Relaxed surfaces of ScHf3N2 (P-3m1)

Miller indices refer to the conventional cell with roughly a = 6.5 Å, c = 5.2 Å. A slab's termination, or an adsorbate's site, needn't be the most stable one. Unless it was free, the lattice is the bulk crystal's, which may come from another functional.

A (0001) slab (12 Hf, 8 N and 4 Sc atoms), relaxed in r2SCAN:
24
Lattice="6.4558 0 0 -3.2279 5.5909 0 0 0 22.7289" pbc="T T F"
Sc 3.228 1.864 7.467
Hf 0 1.877 7.566
Hf -1.603 4.653 7.566
Hf 1.603 4.653 7.566
N 0 0 8.809
N -1.609 2.798 8.765
N 1.609 2.798 8.765
N 0 5.586 8.765
Hf 1.621 0.936 10.005
Hf 4.835 0.936 10.005
Hf 3.228 3.719 10.005
Sc 0 3.727 10.055
Hf 0 1.872 12.724
Sc 3.228 1.864 12.674
Hf -1.607 4.655 12.724
Hf 1.607 4.655 12.724
N 0 0 13.92
N 3.228 0.005 13.964
N 1.618 2.793 13.964
N 4.837 2.793 13.964
Hf 1.625 0.938 15.163
Hf 4.831 0.938 15.163
Hf 3.228 3.714 15.163
Sc 0 3.727 15.262

A (20-21) slab (30 Hf, 20 N and 10 Sc atoms), relaxed in r2SCAN:
60
Lattice="6.4558 0 0 3.2279 11.7879 0 0 0 25.3092" pbc="T T F"
Hf 6.456 4.693 7.645
Sc 3.228 4.77 7.589
N 1.609 3.291 7.735
N 4.847 3.291 7.735
N 3.228 9.179 7.703
N 6.456 9.165 7.711
Hf 4.856 10.65 7.666
Hf 8.057 10.65 7.667
Sc 6.456 1.701 7.964
Hf 3.228 1.76 8.002
Hf 4.836 7.657 8.035
Hf 8.075 7.657 8.035
Hf 1.59 3.488 10.011
Hf 4.866 3.488 10.011
Sc 3.228 9.396 10.018
Hf 6.456 9.374 10.016
N 3.228 1.921 10.197
N 6.456 1.922 10.204
N 4.837 7.8 10.207
N 8.074 7.8 10.207
Hf 1.611 0.377 10.365
Hf 4.844 0.377 10.365
Sc 6.456 6.238 10.378
Hf 3.228 6.276 10.37
Hf 3.228 2.107 12.417
Sc 6.456 2.139 12.436
Hf 4.852 8.02 12.415
Hf 8.059 8.02 12.415
N 1.614 0.591 12.655
N 4.842 0.591 12.655
N 3.228 6.485 12.655
N 6.456 6.485 12.655
Hf 1.603 4.949 12.895
Hf 4.852 4.949 12.895
Sc 6.456 10.83 12.873
Hf 3.228 10.863 12.892
Hf 1.617 0.804 14.944
Hf 4.84 0.804 14.944
Hf 3.228 6.693 14.94
Sc 6.456 6.731 14.931
N 1.619 5.17 15.102
N 4.837 5.169 15.102
N 3.228 11.048 15.112
N 6.456 11.047 15.105
Sc 3.228 3.573 15.291
Hf 6.456 3.595 15.293
Hf 4.866 9.481 15.298
Hf 8.045 9.481 15.298
Hf 1.619 5.312 17.274
Hf 4.836 5.312 17.274
Hf 3.228 11.209 17.307
Sc 6.456 11.268 17.345
Hf 1.6 2.319 17.643
Hf 4.854 2.319 17.643
N 3.228 3.79 17.606
N 6.455 3.804 17.598
N 4.847 9.679 17.574
N 8.064 9.678 17.574
Sc 3.227 8.199 17.72
Hf 6.455 8.276 17.665

A (10-11) slab (18 Hf, 12 N and 6 Sc atoms), relaxed in r2SCAN with the first 12 atoms held:
36
Lattice="6.4558 0 0 3.2279 7.6277 0 0 0 25.0815" pbc="T T F"
Hf 3.228 3.485 11.319
Sc 6.456 3.464 11.303
N 4.842 5.011 11.6
N 8.07 5.011 11.6
Hf 6.456 6.536 11.882
Sc 3.228 6.558 11.897
Hf 1.609 1.43 13.226
Hf 4.846 1.43 13.226
N 3.228 2.962 13.502
N 6.456 2.962 13.502
Hf 4.846 4.493 13.778
Hf 8.065 4.493 13.778
Sc 3.228 7.511 7.585
Hf 6.456 7.606 7.678
N 1.615 1.477 7.779
N 4.841 1.477 7.779
Sc 3.228 2.96 8.125
Hf 6.456 2.865 8.155
Hf 4.837 5.529 9.473
Hf 8.074 5.529 9.473
N 3.228 7.044 9.707
N 6.456 7.044 9.735
Hf 1.592 0.984 10.033
Hf 4.864 0.984 10.033
Sc 6.456 6.968 15.03
Hf 3.228 6.98 15.053
N 1.612 0.92 15.384
N 4.844 0.92 15.384
Hf 3.228 2.449 15.665
Sc 6.456 2.467 15.663
Hf 4.831 5.045 16.92
Hf 8.081 5.045 16.92
N 3.228 6.476 17.315
N 6.456 6.467 17.323
Hf 1.628 0.405 17.42
Hf 4.828 0.405 17.42

A (10-12) slab (30 Hf, 20 N and 10 Sc atoms), relaxed in r2SCAN with the first 24 atoms held:
60
Lattice="6.4558 0 0 0 12.327 0 0 0 27.0853" pbc="T T F"
Sc 0 8.284 11.373
Hf 3.228 8.268 11.352
N 0 4.368 11.79
N 3.228 4.368 11.79
Sc 0 0.453 12.207
Hf 3.228 0.468 12.228
Hf 1.619 5.74 12.525
Hf 4.837 5.74 12.525
N 1.614 1.833 12.967
N 4.842 1.833 12.967
Hf 1.609 10.253 13.408
Hf 4.846 10.253 13.408
Hf 0 3.197 13.705
Sc 3.228 3.212 13.726
N 0 11.624 14.143
N 3.228 11.624 14.143
Hf 0 7.724 14.581
Sc 3.228 7.708 14.56
Hf 1.609 0.668 14.879
Hf 4.846 0.668 14.879
N 1.614 9.088 15.32
N 4.842 9.088 15.32
Hf 1.619 5.181 15.761
Hf 4.837 5.181 15.761
Sc 0 10.608 7.588
Hf 3.228 10.638 7.721
N 1.604 12.046 8.289
N 4.852 12.046 8.289
Hf 1.602 8.114 8.736
Hf 4.853 8.114 8.736
Sc 3.228 1.006 9.049
Hf 0 0.912 9.059
N 0 9.441 9.453
N 3.228 9.454 9.5
Sc 3.228 5.47 9.82
Hf 0 5.558 9.879
Hf 1.593 10.827 10.25
Hf 4.863 10.827 10.25
N 1.608 6.873 10.579
N 4.848 6.873 10.579
Hf 1.62 2.983 11.115
Hf 4.836 2.983 11.115
Sc 0 10.489 16.037
Hf 3.228 10.466 16.032
N 0 6.572 16.479
N 3.228 6.587 16.521
Sc 0 2.614 16.819
Hf 3.228 2.635 16.857
Hf 1.62 7.953 17.222
Hf 4.836 7.953 17.222
N 1.61 4.031 17.65
N 4.846 4.031 17.65
Hf 1.624 0.168 18.01
Hf 4.832 0.168 18.01
Hf 0 5.338 18.38
Sc 3.228 5.396 18.47
N 0 1.381 18.825
N 3.228 1.383 18.822
Hf 1.595 2.828 19.395
Hf 4.861 2.828 19.395
